Relaxed structures from a DFT study of Mg on Ag's site at the intrinsic stacking fault on (111) in Ag (Fm-3m)

They can include metastable forms, forms that only their symmetry keeps from distorting, and reference structures, such as a clean host or a free molecule. Many lattices were held, and may come from another functional. Learned potentials proposed many of the starting structures, and made any amorphous part.

A periodic cell with the fault and a point defect at one site (131 Ag and 1 Mg atoms), relaxed in r2SCAN:
132
Lattice="8.7106 -5.0291 0 0 10.0582 0 0 0 26.1051" pbc="T T T"
Ag 5.807 -3.353 2.358
Ag 1.452 -0.838 2.358
Ag 4.355 -0.838 2.358
Ag 7.259 -0.838 2.358
Ag 0 1.676 2.358
Ag 2.904 1.676 2.358
Ag 5.807 1.676 2.358
Ag 1.452 4.191 2.358
Ag 4.355 4.191 2.358
Ag 7.259 4.191 2.358
Ag 0 6.706 2.358
Ag 2.904 6.706 2.358
Ag 7.259 -4.191 4.73
Ag 2.903 -1.676 4.73
Ag 5.806 -1.676 4.729
Ag 1.452 0.838 4.729
Ag 4.355 0.838 4.73
Ag 7.259 0.838 4.729
Ag 0 3.353 4.73
Ag 2.904 3.353 4.73
Ag 5.808 3.353 4.729
Ag 1.452 5.866 4.729
Ag 4.355 5.867 4.729
Ag 0 8.382 4.73
Ag 4.354 -2.514 7.101
Ag 7.257 -2.514 7.1
Ag 0.001 0 7.101
Ag 2.903 0 7.101
Ag 5.806 0.001 7.101
Ag 1.452 2.514 7.101
Ag 4.357 2.515 7.1
Ag 7.26 2.515 7.101
Ag 0 5.028 7.101
Ag 2.904 5.028 7.101
Ag 5.808 5.03 7.101
Ag 1.452 7.542 7.1
Ag 5.805 -3.351 9.472
Ag 1.452 -0.837 9.476
Ag 4.352 -0.837 9.475
Ag 7.256 -0.837 9.472
Ag 0.001 1.676 9.476
Ag 2.903 1.676 9.476
Ag 5.809 1.678 9.472
Ag 1.452 4.188 9.475
Ag 4.358 4.192 9.472
Ag 7.262 4.193 9.475
Ag 0.001 6.703 9.472
Ag 2.903 6.703 9.472
Ag 7.261 -4.189 11.85
Ag 2.901 -1.675 11.85
Ag 5.807 -1.676 11.85
Ag 4.353 0.84 11.85
Ag 7.259 0.838 11.85
Ag 0 3.35 11.85
Ag 2.904 3.35 11.85
Ag 5.808 3.353 11.85
Ag 1.452 5.867 11.85
Ag 4.355 5.867 11.85
Ag 0.003 8.383 11.85
Mg 1.452 0.838 11.852
Ag 5.805 -3.351 14.232
Ag 1.452 -0.839 14.229
Ag 4.352 -0.836 14.23
Ag 7.256 -0.837 14.232
Ag 0 1.677 14.229
Ag 2.904 1.677 14.229
Ag 5.809 1.678 14.232
Ag 1.452 4.188 14.23
Ag 4.358 4.192 14.232
Ag 7.262 4.193 14.23
Ag 0 6.703 14.232
Ag 2.903 6.703 14.232
Ag 7.258 -4.191 16.609
Ag 2.904 -1.677 16.609
Ag 5.807 -1.676 16.607
Ag 1.452 0.838 16.607
Ag 4.356 0.838 16.609
Ag 7.259 0.838 16.608
Ag 0 3.353 16.609
Ag 2.904 3.353 16.609
Ag 5.807 3.353 16.607
Ag 1.452 5.867 16.607
Ag 4.355 5.867 16.608
Ag 0 8.381 16.609
Ag 4.356 -2.515 18.98
Ag 7.259 -2.515 18.979
Ag 0 0 18.979
Ag 2.903 0 18.979
Ag 5.807 0 18.98
Ag 1.452 2.514 18.979
Ag 4.355 2.514 18.979
Ag 7.258 2.514 18.98
Ag 0 5.03 18.98
Ag 2.903 5.03 18.98
Ag 5.807 5.029 18.98
Ag 1.452 7.544 18.979
Ag 5.807 -3.353 21.351
Ag 1.452 -0.838 21.351
Ag 4.355 -0.838 21.351
Ag 7.259 -0.838 21.351
Ag 0 1.676 21.351
Ag 2.903 1.676 21.351
Ag 5.807 1.676 21.351
Ag 1.452 4.191 21.351
Ag 4.355 4.191 21.351
Ag 7.259 4.191 21.351
Ag 0 6.706 21.351
Ag 2.904 6.706 21.351
Ag 7.259 -4.191 23.722
Ag 2.904 -1.676 23.722
Ag 5.807 -1.676 23.722
Ag 1.452 0.838 23.721
Ag 4.355 0.838 23.722
Ag 7.259 0.838 23.722
Ag 0 3.353 23.722
Ag 2.904 3.353 23.722
Ag 5.807 3.353 23.722
Ag 1.452 5.867 23.722
Ag 4.355 5.867 23.722
Ag 0 8.382 23.722
Ag 4.355 -2.514 26.092
Ag 7.259 -2.515 26.092
Ag 0 0 26.092
Ag 2.903 0 26.092
Ag 5.807 0 26.092
Ag 1.452 2.514 26.092
Ag 4.355 2.514 26.092
Ag 7.259 2.515 26.092
Ag 0 5.029 26.092
Ag 2.904 5.029 26.092
Ag 5.807 5.029 26.092
Ag 1.452 7.544 26.092

A periodic cell with the fault and a point defect at one site (131 Ag and 1 Mg atoms), relaxed in r2SCAN:
132
Lattice="8.7106 -5.0291 0 0 10.0582 0 0 0 26.1051" pbc="T T T"
Ag 5.807 -3.353 2.357
Ag 1.452 -0.838 2.358
Ag 4.355 -0.838 2.358
Ag 7.258 -0.838 2.357
Ag 0 1.676 2.358
Ag 2.904 1.676 2.356
Ag 5.807 1.676 2.358
Ag 1.452 4.191 2.358
Ag 4.356 4.191 2.358
Ag 7.26 4.191 2.357
Ag 0 6.705 2.357
Ag 2.904 6.704 2.357
Ag 7.26 -4.19 4.729
Ag 5.806 -1.676 4.729
Ag 8.709 -1.675 4.727
Ag 1.452 0.839 4.728
Ag 4.355 0.839 4.728
Ag 7.258 0.839 4.729
Ag 2.904 3.352 4.728
Ag 5.809 3.354 4.727
Ag 1.451 5.866 4.729
Ag 4.356 5.866 4.729
Ag 0.001 8.382 4.729
Ag 2.904 8.38 4.727
Ag 7.257 -2.513 7.101
Ag 0.003 0.002 7.102
Ag 2.904 0.001 7.103
Ag 5.804 0.002 7.102
Ag 8.708 0 7.101
Ag 1.453 2.514 7.103
Ag 4.354 2.514 7.103
Ag 7.26 2.516 7.101
Ag 2.904 5.026 7.102
Ag 5.809 5.029 7.101
Ag 1.453 7.542 7.101
Ag 4.354 7.542 7.101
Ag 5.807 -3.353 9.474
Ag 1.453 -0.836 9.474
Ag 4.354 -0.836 9.474
Ag 7.259 -0.838 9.474
Ag 0.003 1.676 9.474
Mg 2.904 1.676 9.477
Ag 5.805 1.676 9.474
Ag 1.453 4.189 9.474
Ag 4.354 4.189 9.474
Ag 7.259 4.191 9.474
Ag 0 6.705 9.474
Ag 2.904 6.706 9.474
Ag 2.904 -1.673 11.851
Ag 5.809 -1.677 11.851
Ag 1.451 0.838 11.85
Ag 4.356 0.838 11.85
Ag 7.26 0.837 11.851
Ag 0.003 3.351 11.851
Ag 2.904 3.353 11.85
Ag 5.804 3.351 11.851
Ag 8.709 3.352 11.851
Ag 1.452 5.869 11.851
Ag 4.355 5.869 11.851
Ag 7.257 5.866 11.851
Ag 5.807 -3.353 14.232
Ag 1.451 -0.839 14.233
Ag 4.356 -0.839 14.233
Ag 7.259 -0.838 14.231
Ag -0.001 1.676 14.233
Ag 2.904 1.676 14.232
Ag 5.808 1.676 14.233
Ag 1.451 4.192 14.233
Ag 4.356 4.192 14.233
Ag 7.259 4.191 14.231
Ag 0 6.705 14.232
Ag 2.904 6.705 14.231
Ag 7.259 -4.191 16.608
Ag 2.904 -1.677 16.608
Ag 5.807 -1.677 16.608
Ag 1.452 0.838 16.608
Ag 4.355 0.838 16.608
Ag 7.259 0.838 16.608
Ag 0 3.353 16.608
Ag 2.904 3.353 16.608
Ag 5.808 3.353 16.608
Ag 1.452 5.868 16.608
Ag 4.355 5.868 16.608
Ag 0 8.382 16.608
Ag 4.355 -2.514 18.979
Ag 7.259 -2.515 18.979
Ag 0 0 18.979
Ag 2.904 0 18.979
Ag 5.807 0 18.979
Ag 1.452 2.515 18.979
Ag 4.355 2.515 18.979
Ag 7.259 2.514 18.979
Ag 0 5.029 18.979
Ag 2.904 5.029 18.979
Ag 5.807 5.029 18.979
Ag 1.452 7.544 18.979
Ag 2.904 1.676 21.35
Ag 5.807 -3.353 21.35
Ag 1.452 -0.838 21.35
Ag 4.355 -0.838 21.35
Ag 7.259 -0.838 21.35
Ag 0 1.676 21.35
Ag 5.807 1.676 21.35
Ag 1.452 4.191 21.35
Ag 4.355 4.191 21.35
Ag 7.259 4.191 21.35
Ag 0 6.705 21.35
Ag 2.904 6.706 21.35
Ag 7.259 -4.191 23.721
Ag 2.904 -1.676 23.721
Ag 5.807 -1.676 23.721
Ag 1.452 0.838 23.721
Ag 4.355 0.838 23.721
Ag 7.259 0.838 23.721
Ag 0 3.353 23.721
Ag 2.904 3.352 23.721
Ag 5.807 3.353 23.721
Ag 1.452 5.867 23.721
Ag 4.355 5.867 23.721
Ag 0 8.382 23.721
Ag 4.355 -2.514 26.092
Ag 7.259 -2.515 26.092
Ag 0 0 26.091
Ag 2.904 0 26.092
Ag 5.807 0 26.091
Ag 1.452 2.515 26.092
Ag 4.355 2.515 26.092
Ag 7.259 2.515 26.092
Ag 0 5.029 26.092
Ag 2.904 5.029 26.091
Ag 5.807 5.029 26.092
Ag 1.452 7.544 26.092

A periodic cell with the fault and a point defect at one site (131 Ag and 1 Mg atoms), relaxed in r2SCAN:
132
Lattice="8.7106 -5.0291 0 0 10.0582 0 0 0 26.1051" pbc="T T T"
Ag 5.805 -3.352 2.355
Ag 1.451 -0.838 2.356
Ag 4.354 -0.837 2.358
Ag 7.259 -0.839 2.358
Ag 0 1.676 2.356
Ag 2.905 1.677 2.355
Ag 5.808 1.677 2.358
Ag 1.452 4.19 2.358
Ag 4.356 4.192 2.358
Ag 7.259 4.191 2.356
Ag 0 6.703 2.355
Ag 2.902 6.706 2.358
Ag 7.26 -4.191 4.731
Ag 2.901 -1.675 4.73
Ag 5.805 -1.676 4.729
Ag 1.451 0.838 4.731
Ag 4.357 0.84 4.729
Ag 7.26 0.836 4.729
Ag 0 3.35 4.73
Ag 2.906 3.353 4.729
Ag 5.81 3.354 4.73
Ag 1.451 5.865 4.729
Ag 4.354 5.869 4.729
Ag 0 8.383 4.731
Ag 4.355 -2.515 7.103
Ag 7.26 -2.517 7.103
Mg 0 0 7.103
Ag 2.901 0 7.103
Ag 5.807 0 7.103
Ag 1.45 2.512 7.103
Ag 4.355 2.515 7.103
Ag 7.26 2.517 7.103
Ag 0 5.029 7.103
Ag 2.904 5.029 7.103
Ag 5.81 5.029 7.103
Ag 1.45 7.546 7.103
Ag 5.81 -3.354 9.475
Ag 1.451 -0.838 9.475
Ag 4.357 -0.84 9.476
Ag 7.26 -0.836 9.476
Ag 0 1.676 9.475
Ag 2.901 1.675 9.475
Ag 5.805 1.676 9.476
Ag 1.451 4.193 9.476
Ag 4.354 4.189 9.476
Ag 7.259 4.191 9.475
Ag 0 6.709 9.475
Ag 2.906 6.705 9.476
Ag 7.26 -4.191 11.853
Ag 2.905 -1.677 11.854
Ag 5.808 -1.677 11.852
Ag 1.451 0.838 11.853
Ag 4.355 0.837 11.852
Ag 7.258 0.839 11.852
Ag 0 3.355 11.854
Ag 2.902 3.352 11.852
Ag 5.805 3.352 11.854
Ag 1.452 5.868 11.852
Ag 4.356 5.866 11.852
Ag 0 8.383 11.853
Ag 5.807 -3.353 14.232
Ag 1.452 -0.838 14.232
Ag 4.356 -0.838 14.232
Ag 7.259 -0.838 14.232
Ag 0 1.677 14.232
Ag 2.904 1.676 14.232
Ag 5.807 1.676 14.232
Ag 1.452 4.191 14.232
Ag 4.355 4.191 14.232
Ag 7.259 4.191 14.232
Ag 0 6.705 14.232
Ag 2.904 6.705 14.232
Ag 7.259 -4.191 16.607
Ag 2.904 -1.676 16.607
Ag 5.807 -1.676 16.607
Ag 1.452 0.838 16.607
Ag 4.355 0.838 16.607
Ag 7.259 0.838 16.607
Ag 0 3.353 16.607
Ag 2.903 3.353 16.607
Ag 5.807 3.353 16.607
Ag 1.452 5.868 16.607
Ag 4.356 5.867 16.607
Ag 0 8.382 16.607
Ag 4.355 -2.515 18.979
Ag 7.259 -2.514 18.979
Ag 0 0 18.978
Ag 2.904 0 18.979
Ag 5.807 0 18.979
Ag 1.452 2.515 18.979
Ag 4.355 2.514 18.979
Ag 7.259 2.515 18.979
Ag 0 5.029 18.979
Ag 2.904 5.029 18.979
Ag 5.807 5.029 18.979
Ag 1.452 7.544 18.979
Ag 5.807 -3.353 21.349
Ag 1.451 -0.838 21.35
Ag 4.355 -0.838 21.35
Ag 7.259 -0.838 21.35
Ag 0 1.676 21.35
Ag 2.903 1.676 21.349
Ag 5.807 1.676 21.35
Ag 1.452 4.191 21.35
Ag 4.355 4.191 21.35
Ag 7.259 4.191 21.35
Ag 0 6.706 21.349
Ag 2.903 6.705 21.35
Ag 7.259 -4.191 23.721
Ag 2.903 -1.676 23.72
Ag 5.807 -1.677 23.72
Ag 1.452 0.838 23.721
Ag 4.355 0.838 23.72
Ag 7.259 0.838 23.72
Ag 0 3.352 23.72
Ag 2.903 3.353 23.72
Ag 5.807 3.353 23.72
Ag 1.452 5.867 23.72
Ag 4.356 5.867 23.72
Ag 0 8.382 23.721
Ag 4.354 -2.514 26.091
Ag 7.259 -2.514 26.091
Ag 0 0 26.09
Ag 2.904 0 26.091
Ag 5.807 0 26.091
Ag 1.452 2.515 26.091
Ag 4.356 2.515 26.091
Ag 7.259 2.514 26.091
Ag 0 5.028 26.091
Ag 2.904 5.029 26.091
Ag 5.807 5.029 26.091
Ag 1.452 7.543 26.091

A periodic cell with the fault and a point defect at one site (131 Ag and 1 Mg atoms), relaxed in r2SCAN:
132
Lattice="8.7106 -5.0291 0 0 10.0582 0 0 0 26.1051" pbc="T T T"
Ag 5.807 -3.353 2.359
Ag 1.453 -0.836 2.359
Ag 4.354 -0.836 2.359
Ag 7.259 -0.838 2.359
Ag 0.002 1.676 2.359
Mg 2.904 1.676 2.36
Ag 5.805 1.676 2.359
Ag 1.453 4.189 2.359
Ag 4.354 4.189 2.359
Ag 7.259 4.191 2.359
Ag 0 6.705 2.359
Ag 2.904 6.705 2.359
Ag 2.904 -1.672 4.731
Ag 5.81 -1.677 4.732
Ag 1.452 0.838 4.733
Ag 4.355 0.838 4.733
Ag 7.261 0.836 4.732
Ag 0.004 3.351 4.731
Ag 2.904 3.353 4.733
Ag 5.803 3.351 4.731
Ag 8.708 3.353 4.732
Ag 1.453 5.87 4.732
Ag 4.354 5.87 4.732
Ag 7.257 5.865 4.732
Ag 4.356 -2.513 7.104
Ag 7.26 -2.516 7.104
Ag 2.904 0.001 7.107
Ag 5.809 -0.001 7.107
Ag 1.453 2.514 7.107
Ag 4.354 2.514 7.107
Ag 7.257 2.513 7.104
Ag 0.002 5.029 7.104
Ag 2.904 5.032 7.107
Ag 5.805 5.029 7.104
Ag 8.708 5.028 7.107
Ag 1.451 7.546 7.104
Ag 5.807 -3.353 9.476
Ag 1.451 -0.838 9.477
Ag 4.356 -0.838 9.477
Ag 7.26 -0.839 9.477
Ag 0 1.676 9.477
Ag 2.904 1.676 9.479
Ag 5.807 1.676 9.477
Ag 1.452 4.191 9.477
Ag 4.355 4.191 9.477
Ag 7.257 4.19 9.477
Ag 0 6.705 9.476
Ag 2.904 6.707 9.477
Ag 7.259 -4.191 11.851
Ag 2.904 -1.676 11.853
Ag 5.807 -1.676 11.851
Ag 1.452 0.838 11.852
Ag 4.356 0.838 11.852
Ag 7.259 0.838 11.851
Ag 0 3.352 11.853
Ag 2.904 3.353 11.852
Ag 5.807 3.352 11.853
Ag 1.452 5.867 11.851
Ag 4.355 5.867 11.851
Ag 0 8.382 11.851
Ag 5.807 -3.353 14.23
Ag 1.451 -0.838 14.231
Ag 4.356 -0.838 14.231
Ag 7.259 -0.838 14.231
Ag 0 1.676 14.231
Ag 2.904 1.676 14.23
Ag 5.807 1.676 14.231
Ag 1.452 4.191 14.231
Ag 4.355 4.191 14.231
Ag 7.259 4.191 14.231
Ag 0 6.705 14.23
Ag 2.904 6.706 14.231
Ag 7.259 -4.191 16.606
Ag 2.904 -1.676 16.605
Ag 5.807 -1.676 16.606
Ag 1.452 0.838 16.605
Ag 4.355 0.838 16.605
Ag 7.259 0.838 16.606
Ag 0 3.353 16.605
Ag 2.904 3.352 16.605
Ag 5.807 3.353 16.605
Ag 1.452 5.867 16.606
Ag 4.355 5.867 16.606
Ag 0 8.382 16.606
Ag 4.355 -2.515 18.977
Ag 7.259 -2.514 18.977
Ag 0 0 18.976
Ag 2.904 0 18.977
Ag 5.807 0 18.976
Ag 1.451 2.515 18.977
Ag 4.356 2.515 18.977
Ag 7.259 2.515 18.977
Ag 0 5.029 18.977
Ag 2.904 5.029 18.976
Ag 5.807 5.029 18.977
Ag 1.452 7.544 18.977
Ag 5.807 -3.353 21.349
Ag 1.452 -0.839 21.348
Ag 4.355 -0.839 21.348
Ag 7.257 -0.837 21.347
Ag 0 1.677 21.348
Ag 2.904 1.676 21.345
Ag 5.807 1.677 21.348
Ag 1.451 4.191 21.348
Ag 4.356 4.191 21.348
Ag 7.261 4.192 21.347
Ag 0 6.705 21.349
Ag 2.904 6.703 21.347
Ag 7.261 -4.189 23.72
Ag 5.805 -1.676 23.72
Ag 8.708 -1.675 23.717
Ag 1.453 0.839 23.717
Ag 4.354 0.839 23.717
Ag 7.257 0.84 23.72
Ag 2.904 3.351 23.717
Ag 5.81 3.354 23.717
Ag 1.451 5.865 23.72
Ag 4.356 5.865 23.72
Ag 0.002 8.382 23.72
Ag 2.904 8.379 23.717
Ag 7.257 -2.512 26.092
Ag 0.004 0.002 26.092
Ag 2.904 0 26.091
Ag 5.803 0.002 26.092
Ag 8.707 0 26.092
Ag 1.452 2.515 26.091
Ag 4.355 2.515 26.091
Ag 7.261 2.517 26.092
Ag 2.904 5.024 26.092
Ag 5.81 5.029 26.092
Ag 1.453 7.541 26.092
Ag 4.354 7.541 26.092

A periodic cell with the fault and a point defect at one site (131 Ag and 1 Mg atoms), relaxed in r2SCAN:
132
Lattice="8.7106 -5.0291 0 0 10.0582 0 0 0 26.1051" pbc="T T T"
Ag 5.811 -3.355 2.36
Ag 1.452 -0.838 2.361
Ag 4.357 -0.841 2.36
Ag 7.26 -0.835 2.36
Ag 0 1.676 2.361
Ag 2.899 1.674 2.36
Ag 5.804 1.676 2.36
Ag 1.45 4.194 2.36
Ag 4.353 4.188 2.36
Ag 7.259 4.191 2.361
Ag 0 6.71 2.36
Ag 2.907 6.705 2.36
Ag 7.26 -4.192 4.735
Ag 2.906 -1.678 4.735
Ag 5.809 -1.677 4.732
Ag 1.451 0.838 4.735
Ag 4.354 0.837 4.732
Ag 7.258 0.84 4.732
Ag 0 3.356 4.735
Ag 2.901 3.352 4.732
Ag 5.805 3.351 4.735
Ag 1.452 5.87 4.732
Ag 4.357 5.866 4.732
Ag 0 8.383 4.735
Ag 4.357 -2.516 7.105
Ag 7.259 -2.514 7.105
Ag 0 0 7.107
Ag 2.904 0 7.105
Ag 5.807 0 7.104
Ag 1.452 2.515 7.105
Ag 4.354 2.514 7.105
Ag 7.258 2.515 7.105
Ag 0 5.031 7.105
Ag 2.904 5.029 7.104
Ag 5.807 5.029 7.105
Ag 1.452 7.544 7.105
Ag 5.807 -3.353 9.476
Ag 1.452 -0.838 9.476
Ag 4.355 -0.838 9.475
Ag 7.259 -0.838 9.475
Ag 0 1.677 9.476
Ag 2.903 1.676 9.476
Ag 5.807 1.676 9.475
Ag 1.452 4.191 9.475
Ag 4.355 4.191 9.475
Ag 7.259 4.191 9.476
Ag 0 6.706 9.476
Ag 2.904 6.705 9.475
Ag 7.259 -4.191 11.851
Ag 2.903 -1.676 11.851
Ag 5.807 -1.676 11.851
Ag 1.452 0.838 11.851
Ag 4.355 0.838 11.851
Ag 7.259 0.838 11.851
Ag 0 3.353 11.851
Ag 2.904 3.353 11.851
Ag 5.807 3.353 11.851
Ag 1.452 5.867 11.851
Ag 4.355 5.867 11.851
Ag 0 8.382 11.851
Ag 5.807 -3.353 14.23
Ag 1.452 -0.838 14.23
Ag 4.355 -0.838 14.23
Ag 7.259 -0.838 14.23
Ag 0 1.676 14.23
Ag 2.903 1.676 14.23
Ag 5.807 1.676 14.23
Ag 1.452 4.191 14.23
Ag 4.355 4.191 14.23
Ag 7.259 4.191 14.23
Ag 0 6.706 14.23
Ag 2.904 6.705 14.23
Ag 7.259 -4.191 16.604
Ag 2.903 -1.676 16.604
Ag 5.807 -1.676 16.605
Ag 1.452 0.838 16.604
Ag 4.355 0.838 16.605
Ag 7.259 0.838 16.605
Ag 0 3.353 16.604
Ag 2.904 3.353 16.605
Ag 5.807 3.353 16.604
Ag 1.452 5.867 16.605
Ag 4.355 5.867 16.605
Ag 0 8.382 16.604
Ag 4.354 -2.514 18.976
Ag 7.258 -2.515 18.976
Ag 0 0 18.973
Ag 2.904 0 18.976
Ag 5.807 0 18.977
Ag 1.452 2.515 18.976
Ag 4.357 2.516 18.976
Ag 7.259 2.514 18.976
Ag 0 5.027 18.976
Ag 2.904 5.029 18.977
Ag 5.807 5.029 18.976
Ag 1.452 7.543 18.976
Ag 5.805 -3.351 21.346
Ag 1.451 -0.838 21.345
Ag 4.354 -0.837 21.349
Ag 7.258 -0.84 21.349
Ag 0 1.675 21.345
Ag 2.906 1.678 21.346
Ag 5.809 1.677 21.349
Ag 1.452 4.189 21.349
Ag 4.357 4.193 21.349
Ag 7.26 4.192 21.345
Ag 0 6.703 21.346
Ag 2.901 6.706 21.349
Ag 7.259 -4.191 23.719
Ag 2.899 -1.674 23.721
Ag 5.804 -1.676 23.72
Ag 1.452 0.838 23.719
Ag 4.357 0.841 23.72
Ag 7.26 0.835 23.72
Ag 0 3.348 23.721
Ag 2.907 3.353 23.72
Ag 5.811 3.355 23.721
Ag 1.45 5.864 23.72
Ag 4.353 5.87 23.72
Ag 0 8.382 23.719
Ag 4.355 -2.515 26.093
Ag 7.26 -2.517 26.093
Mg 0 0 26.093
Ag 2.901 0 26.093
Ag 5.807 0 26.093
Ag 1.451 2.513 26.093
Ag 4.355 2.515 26.093
Ag 7.26 2.517 26.093
Ag 0 5.029 26.093
Ag 2.904 5.029 26.093
Ag 5.809 5.029 26.093
Ag 1.451 7.546 26.093
